Relaxed surfaces of Fe2CoB2 (P4/mbm)

Miller indices refer to the conventional cell with roughly a = 5.5 Å, c = 2.9 Å. A slab's termination, or an adsorbate's site, needn't be the most stable one. Unless it was free, the lattice is the bulk crystal's, which may come from another functional.

A (201) slab with S added as an adsorbate (40 B, 20 Co, 40 Fe and 1 S atoms, net moment 104.8 μB), relaxed in RPBE with the first 52 atoms held:
101
Lattice="5.4998 8.025 0 -5.4998 8.025 0 0 0 23.0953" pbc="T T F"
B -2.052 3.605 5.91
B -0.698 7.617 5.91
B 4.802 7.617 5.91
B -2.052 11.63 5.91
Fe -1.037 5.492 6.101
Fe -1.713 9.504 6.101
Fe 3.787 9.504 6.101
Fe -1.037 13.517 6.101
Co -0.019 3.255 6.361
Co -2.731 7.267 6.361
Co 2.769 7.267 6.361
Co -0.019 11.28 6.361
B 0.706 6.739 6.451
B -3.456 10.752 6.451
B 2.044 10.752 6.451
B 0.706 14.764 6.451
Fe 1.884 4.902 6.619
Fe -4.633 8.914 6.619
Fe 0.866 8.914 6.619
Fe 1.884 12.927 6.619
B -0.642 1.754 7.855
B -2.108 5.767 7.855
B 3.392 5.767 7.855
B -0.642 9.779 7.855
Fe -1.809 3.592 8.032
Fe -0.941 7.604 8.032
Fe 4.559 7.604 8.032
Fe -1.809 11.617 8.032
Co 0.013 5.289 8.271
Co -2.762 9.301 8.271
Co 2.737 9.301 8.271
Co 0.013 13.314 8.271
Fe 0.961 3 8.593
Fe -3.711 7.012 8.593
Fe 1.789 7.012 8.593
Fe 0.961 11.025 8.593
B 2.091 4.862 8.76
B -4.841 8.875 8.76
B 0.659 8.875 8.76
B 2.091 12.887 8.76
B -0.646 3.88 9.835
B -2.104 7.893 9.835
B 3.396 7.893 9.835
B -0.646 11.905 9.835
Fe -0.939 1.728 9.98
Fe -1.811 5.74 9.98
Fe 3.689 5.74 9.98
Fe -0.939 9.753 9.98
Co 0 7.448 10.298
Co -2.75 11.46 10.298
Co 2.75 11.46 10.298
Co 0 15.473 10.298
Fe 0.935 5.142 10.613
Fe -3.692 9.153 10.612
Fe 1.808 9.154 10.616
Fe 0.941 13.168 10.614
B 0.644 2.991 10.759
B -3.395 6.998 10.759
B 2.099 7.002 10.769
B 0.646 11.014 10.753
B -0.657 6.02 11.836
B -2.101 10.04 11.819
B 3.404 10.038 11.828
B -0.664 14.042 11.823
Fe -0.95 3.872 12.018
Fe -1.8 7.883 12.002
Fe 3.711 7.891 12.002
Fe -0.952 11.889 11.995
Co -0.018 1.587 12.322
Co -2.735 5.586 12.326
Co 2.761 5.589 12.299
Co -0.017 9.593 12.312
Fe 1.792 3.288 12.566
Fe -4.558 7.294 12.557
Fe 0.938 7.293 12.617
Fe 1.794 11.3 12.557
B -3.404 9.137 12.731
B 2.106 9.135 12.742
B 0.639 13.143 12.732
B 0.662 5.145 12.75
Fe -1.893 10.001 13.938
Fe -0.902 5.97 13.97
B -0.676 8.211 13.989
Fe 3.62 10.002 13.97
Fe -0.869 14.009 13.96
B -2.081 4.146 14.066
B 4.799 8.165 14.127
B -2.037 12.159 14.105
Co -2.773 7.638 14.222
Co 2.745 7.638 14.222
Co 0.016 11.643 14.23
Co 0.02 3.618 14.282
Fe 1.796 5.344 14.514
Fe -4.461 9.398 14.484
Fe 1.053 9.433 14.494
Fe 1.69 13.422 14.49
B 2.074 3.233 14.677
B -4.807 7.282 14.683
B 2.051 11.293 14.683
B 0.656 7.347 14.829
S 0.216 5.992 16.023

A (201) slab (24 B, 12 Co and 24 Fe atoms, net moment 76.8 μB), relaxed in r2SCAN:
60
Lattice="5.4607 0 0 0 7.9777 0 0 0 25.0216" pbc="T T F"
B 3.401 3.587 7.14
B 4.79 7.575 7.14
Fe 3.751 1.445 7.331
Fe 4.44 5.434 7.331
Co 5.432 3.231 7.619
Co 2.759 7.22 7.619
B 2.03 2.723 7.67
B 0.701 6.712 7.67
Fe 0.914 0.89 7.83
Fe 1.816 4.879 7.83
B 4.854 1.75 9.088
B 3.337 5.739 9.088
Fe 3.677 3.571 9.271
Fe 4.514 7.56 9.271
Co 2.726 1.294 9.488
Co 0.004 5.283 9.488
Fe 0.973 3.013 9.815
Fe 1.757 7.002 9.815
B 0.638 0.859 10
B 2.092 4.848 10
B 4.818 3.857 11.066
B 3.373 7.846 11.066
Fe 4.499 1.72 11.211
Fe 3.692 5.709 11.211
Co 2.73 3.442 11.542
Co 0.001 7.431 11.542
Fe 1.795 1.153 11.802
Fe 0.935 5.141 11.802
B 0.649 2.993 11.972
B 2.081 6.982 11.972
B 3.379 2.001 13.05
B 4.812 5.989 13.05
Fe 4.526 3.841 13.22
Fe 3.665 7.829 13.22
Co 5.46 1.551 13.479
Co 2.731 5.54 13.479
Fe 1.769 3.273 13.811
Fe 0.962 7.262 13.811
B 2.088 1.136 13.956
B 0.642 5.125 13.956
B 4.822 0.145 15.021
B 3.369 4.134 15.021
Fe 3.703 1.98 15.206
Fe 4.488 5.969 15.206
Co 5.457 3.699 15.534
Co 2.734 7.688 15.534
Fe 0.947 1.422 15.75
Fe 1.783 5.411 15.75
B 2.124 3.243 15.933
B 0.606 7.232 15.933
Fe 4.546 0.114 17.192
Fe 3.645 4.103 17.192
Co 2.702 1.762 17.403
B 4.76 2.27 17.351
Co 0.028 5.751 17.403
B 3.431 6.259 17.351
Fe 1.021 3.548 17.691
Fe 1.71 7.537 17.691
B 0.671 1.407 17.882
B 2.059 5.395 17.882

A (211) slab (24 B, 12 Co and 24 Fe atoms, net moment 76.6 μB), relaxed in r2SCAN with the first 22 atoms held:
60
Lattice="6.1867 0 0 -2.7337 7.4947 0 0 0 24.7514" pbc="T T F"
Co 2.77 4.395 10.201
Fe 4.293 2.526 10.81
B 4.699 0.389 10.856
B -0.445 5.944 10.918
Co 0.36 1.527 11.136
Fe 3.656 6.54 11.094
Fe 0.516 4.008 11.178
B 2.207 2.665 11.416
B -1.57 4.605 11.354
Fe 2.613 0.527 11.462
Co 1.403 6.153 12.071
B 3.332 2.147 12.726
Fe 2.926 4.284 12.68
B 0.922 0.207 12.788
Fe 5.023 0.803 12.964
Co -1.007 3.285 13.006
Fe -0.851 5.766 13.049
B 3.25 6.363 13.224
Fe 1.246 2.285 13.332
B 0.84 4.423 13.286
Co 2.77 0.416 13.941
Fe 1.559 6.042 14.55
B -1.459 4.405 7.192
Fe -1.921 6.479 7.189
B 2.289 2.411 7.264
Fe 0.253 3.046 7.433
Fe 3.296 0.479 7.51
B 1.255 1.082 7.528
Co 0.31 5.509 7.491
Fe 2.616 4.472 7.673
B 2.17 6.557 7.655
Co 4.115 2.684 8.257
Fe 5.662 0.763 8.743
B 3.298 6.105 9.003
B 0.934 4.183 9.09
Fe -1.147 4.77 9.276
Co -1.02 7.267 9.272
Fe 1.893 2.23 9.36
B -0.207 2.824 9.485
B 3.603 0.926 9.553
Fe 1.243 6.274 9.604
B -0.459 1.987 14.648
B 1.95 3.898 14.585
Fe 3.633 2.584 14.795
Fe 0.501 0.052 14.883
Co 3.834 5.039 14.868
B 4.597 0.632 15.063
B -0.48 6.209 15.148
Fe -0.125 4.057 15.219
Co 1.384 2.182 15.973
Fe 2.897 0.354 16.464
Fe 2.307 4.376 16.623
B 0.617 5.719 16.569
Fe 5.247 1.758 16.699
Co 2.471 6.798 16.668
B 4.332 3.719 16.777
B 3.236 2.422 16.888
B 0.771 0.433 16.963
Fe -1.483 5.86 16.958
Co 0.096 3.905 17.525

A (111) slab (20 B, 10 Co and 20 Fe atoms, net moment 63.2 μB), relaxed in r2SCAN with the first 20 atoms held:
50
Lattice="6.1867 0 0 1.3668 6.0338 0 0 0 25.4025" pbc="T T F"
Co 0.36 0.287 10.554
Fe 1.883 2.253 10.554
Co 4.136 3.304 10.554
Fe 6.39 4.355 10.554
B 5.984 2.309 11.174
Fe 4.293 0.958 11.364
B 2.207 0.446 11.716
B 4.699 5.071 11.716
Fe 2.613 4.558 12.068
B 0.922 3.208 12.258
Fe 0.516 1.161 12.877
Co 2.77 2.212 12.877
Fe 5.023 3.264 12.877
Co 6.546 5.229 12.877
B 4.617 1.217 13.496
Fe 4.293 5.9 13.687
B 3.332 3.979 14.039
B 2.207 5.388 14.039
Fe 1.246 3.467 14.391
B 5.742 2.116 14.581
B 5.99 1.23 7.246
B 4.933 2.553 7.246
Fe 3.998 0.723 7.538
B 3.658 5.393 7.704
Co 1.67 1.311 8.204
Fe 3.243 3.325 8.171
Co 5.425 4.356 8.204
Fe 1.55 5.445 8.171
B 1.165 3.401 8.76
Fe 5.714 2.094 9.124
B 4.712 0.126 9.407
B 3.574 1.551 9.407
Fe 3.979 5.649 9.778
B 2.282 4.294 9.89
Fe 5.338 0.086 15.221
Co 1.407 1.132 15.201
Fe 3.673 2.171 15.221
Co 5.191 4.139 15.201
B 3.268 0.14 15.82
Fe 2.919 4.803 15.97
B 1.944 2.863 16.345
B 6.998 4.28 16.345
Fe 6.078 2.385 16.799
B 4.407 1.049 17.051
Fe 2.313 1.047 17.496
Co 3.79 3.09 17.452
Fe 5.309 5.041 17.496
Co 1.441 6.03 17.452
B 3.248 5.065 18.062
Fe 1.575 3.729 18.235

A (301) slab (28 B, 14 Co and 28 Fe atoms, net moment 89.9 μB), relaxed in r2SCAN:
70
Lattice="5.4607 0 0 0 10.292 0 0 0 25.2493" pbc="T T F"
B 3.395 8.802 7.245
Co 5.399 8.718 7.689
Fe 1.897 10.251 7.653
Fe 3.713 6.837 7.766
B 4.786 5.031 7.919
B 1.978 8.131 7.853
Fe 0.885 6.418 8.364
Fe 4.46 2.959 8.487
Co 2.753 4.746 8.467
B 0.692 4.293 8.633
B 3.391 1.132 8.66
Co 0.006 0.812 9.096
Fe 1.824 2.515 9.082
Fe 3.711 9.376 9.237
B 4.847 7.528 9.405
B 2.099 0.459 9.702
Co 2.718 7.158 9.906
Fe 0.958 8.918 9.878
Fe 4.514 5.433 10.015
B 3.344 3.611 10.185
B 0.637 6.837 10.479
Fe 3.694 1.521 10.743
Co 5.458 3.247 10.665
Fe 1.757 4.987 10.653
B 4.832 9.98 10.951
B 2.092 2.916 11.233
Fe 0.94 1.09 11.411
Fe 4.497 7.905 11.503
Co 2.731 9.65 11.486
B 3.367 6.063 11.711
B 0.652 9.302 11.999
Fe 1.79 7.463 12.193
Fe 3.68 3.993 12.288
Co 5.452 5.743 12.257
B 4.806 2.153 12.483
B 2.075 5.393 12.766
Co 2.722 1.804 12.992
Fe 0.95 3.553 12.961
Fe 4.52 0.083 13.056
B 3.383 8.536 13.25
B 0.637 1.483 13.539
Fe 1.767 9.933 13.746
Fe 3.671 6.456 13.838
Co 0 8.188 13.763
B 4.822 4.63 14.016
B 2.102 7.858 14.299
Fe 0.964 6.025 14.506
Fe 4.487 2.559 14.597
Co 2.727 4.299 14.584
B 3.367 0.709 14.77
B 0.613 3.935 15.064
Fe 1.784 2.113 15.234
Co 5.449 0.388 15.344
Fe 3.688 8.921 15.372
B 4.829 7.087 15.548
B 2.117 0.018 15.845
Fe 0.981 8.462 16.012
Fe 4.554 5.031 16.167
Co 2.736 6.734 16.154
B 3.422 3.253 16.616
B 0.661 6.414 16.589
Co 0.023 2.8 16.782
Fe 1.73 4.587 16.762
Fe 3.615 1.129 16.885
B 2.055 2.515 17.33
B 4.708 9.707 17.396
Fe 0.983 0.709 17.483
Fe 4.628 7.587 17.597
Co 2.669 9.12 17.561
B 0.664 9.036 18.004

A (211) slab (48 B, 24 Co and 48 Fe atoms, net moment 153.2 μB), relaxed in r2SCAN:
120
Lattice="7.9777 0 0 -3.7378 11.6242 0 0 0 25.3606" pbc="T T F"
Co 1.107 0.374 7.23
Fe 0.881 5.404 7.796
B -1.23 5.676 7.803
Fe 2.968 11.201 7.797
B 0.868 11.455 7.792
B 3.57 2.849 7.857
B -2.258 8.631 7.874
Fe 4.896 4.521 8.049
B -3.132 10.094 7.983
Fe 1.42 2.628 8.12
Co -0.804 3.635 8.091
B 2.719 4.296 8.131
Fe 3.559 8.373 8.111
Co 1.339 9.425 8.098
Fe -0.961 10.302 8.051
B -0.416 1.501 8.188
Fe 5.401 1.813 8.284
B 1.675 7.342 8.265
Fe -0.434 7.626 8.292
Co 3.161 1.011 8.75
Co 5.351 6.834 8.861
Fe 3.018 6.057 9.342
Fe 0.886 0.217 9.531
B 6.724 0.644 9.604
B 0.869 6.435 9.618
B 5.734 3.498 9.711
B -0.127 9.313 9.695
Co 1.333 4.302 9.893
Fe -0.984 5.249 9.895
Co 3.43 10.08 9.865
Fe 1.131 11.078 9.881
Fe 3.57 3.252 9.962
Fe -2.297 9.086 9.967
B 4.843 5.03 10.098
B -1.011 10.832 10.102
B 1.744 2.132 10.15
Fe -0.383 2.506 10.196
B 3.884 7.917 10.154
Fe 1.731 8.308 10.22
Co 5.328 1.717 10.818
Co -0.558 7.522 10.808
Fe 3.036 0.918 11.36
Fe 5.152 6.717 11.395
B 2.996 7.045 11.431
B 0.882 1.253 11.456
B -0.123 4.185 11.551
B 1.991 10.001 11.555
Fe 7.009 0.127 11.696
Co 3.419 4.963 11.719
Fe 1.146 5.949 11.7
Fe 5.699 3.961 11.818
Fe -0.153 9.761 11.807
Co -2.417 10.77 11.768
B 3.87 2.828 12.035
B -0.996 5.713 11.985
B -1.989 8.642 12.04
B 1.127 11.53 11.973
Fe 1.718 3.169 12.065
Fe 3.835 8.976 12.057
Co -0.563 2.385 12.673
Co 1.568 8.199 12.687
Fe 5.147 1.607 13.304
B 2.993 1.942 13.32
Fe -0.713 7.415 13.295
B 5.112 7.756 13.325
B 2 4.871 13.375
B 4.118 10.678 13.388
Fe 3.283 6.623 13.543
Fe 1.157 0.823 13.554
Co 5.563 5.62 13.641
Co -0.316 11.438 13.592
Fe -0.141 4.635 13.661
Fe 1.973 10.457 13.665
B 6.991 0.583 13.805
B 1.128 6.399 13.81
B 5.986 3.539 13.929
B 0.122 9.331 13.905
Fe 3.83 3.867 13.966
Fe -2.032 9.666 14.001
Co 3.654 8.867 14.542
Co 1.562 3.062 14.553
Fe -0.727 2.276 15.141
B 5.098 2.667 15.206
Fe 1.387 8.078 15.165
B -0.74 8.452 15.21
B 4.139 5.554 15.263
B -1.723 11.376 15.259
Fe 3.301 1.498 15.394
Fe 5.412 7.332 15.399
Co 5.552 0.504 15.496
Fe 1.988 5.334 15.465
Co -0.329 6.282 15.467
Fe 4.113 11.13 15.48
B 3.248 7.086 15.649
B 1.132 1.271 15.665
B 0.136 4.149 15.742
B 2.258 9.94 15.757
Fe 0.118 10.367 15.829
Fe 5.964 4.527 16.018
Co 3.631 3.749 16.5
Co -2.157 9.573 16.61
Fe 1.439 2.958 17.069
B -0.67 3.242 17.096
Fe 3.581 8.771 17.076
Fe 5.423 2.211 17.25
B -1.715 6.288 17.23
Fe -0.416 7.955 17.24
B 1.421 9.083 17.172
Fe 1.965 0.282 17.31
Co -0.335 1.159 17.263
Fe 4.086 6.062 17.311
Co 1.808 6.949 17.269
B 4.136 0.49 17.378
B 3.263 1.952 17.486
B 5.412 7.735 17.504
B 2.234 4.908 17.558
Fe 0.123 5.18 17.565
B 4.376 10.753 17.568
Fe 2.277 11.008 17.564
Co -0.102 10.209 18.131
